Relaxed crystal structures

Si64C (Cmm2), relaxed in r2SCAN:
{"group": "Cmm2", "cell": {"a": 15.289, "b": 15.393, "c": 11.044}, "sites": [["C", "2a", 0, 0, 0.0975], ["Si", "2a", 0, 0, 0.9404], ["Si", "2b", 0, 0.5, 0.0008], ["Si", "4c", 0.25, 0.25, -0.0012], ["Si", "4d", 0.2377, 0, 0.0033], ["Si", "4e", 0, 0.2483, -0.0008], ["Si", "4d", 0.1132, 0, 0.1454], ["Si", "4d", 0.3701, 0, 0.1235], ["Si", "8f", 0.1253, 0.2491, 0.1243], ["Si", "8f", 0.1267, 0.1282, 0.2558], ["Si", "8f", 0.1251, 0.3749, 0.2478], ["Si", "4e", 0, 0.1277, 0.3778], ["Si", "4e", 0, 0.3759, 0.3731], ["Si", "8f", 0.2518, 0.1262, 0.3762], ["Si", "2a", 0, 0, 0.4972], ["Si", "2b", 0, 0.5, 0.4994], ["Si", "4c", 0.25, 0.25, 0.4991], ["Si", "4d", 0.2517, 0, 0.4979], ["Si", "4e", 0, 0.2525, 0.5008], ["Si", "4d", 0.1257, 0, 0.6202], ["Si", "4d", 0.3752, 0, 0.6256], ["Si", "8f", 0.1264, 0.2532, 0.6232], ["Si", "8f", 0.1286, 0.1269, 0.7403], ["Si", "8f", 0.1259, 0.3761, 0.7519], ["Si", "4e", 0, 0.1347, 0.8535], ["Si", "4e", 0, 0.3748, 0.8762], ["Si", "8f", 0.2478, 0.1241, 0.876]]}

NiSi64 (R-3m), relaxed in r2SCANh:
{"group": "R-3m", "cell": {"a": 15.388, "c": 18.882}, "sites": [["Ni", "3a", 0, 0, 0], ["Si", "6c", 0, 0, 0.1866], ["Si", "6c", 0, 0, 0.3117], ["Si", "18h", 0.0832, 0.9168, 0.3539], ["Si", "18h", 0.0832, 0.9168, 0.4788], ["Si", "18h", 0.0839, 0.9161, 0.8535], ["Si", "18h", 0.0851, 0.9149, 0.9781], ["Si", "18h", 0.1664, 0.8336, 0.644], ["Si", "18h", 0.1666, 0.8334, 0.1473], ["Si", "36i", 0.0003, 0.2502, 0.687], ["Si", "36i", 0.0004, 0.2504, 0.8117]]}
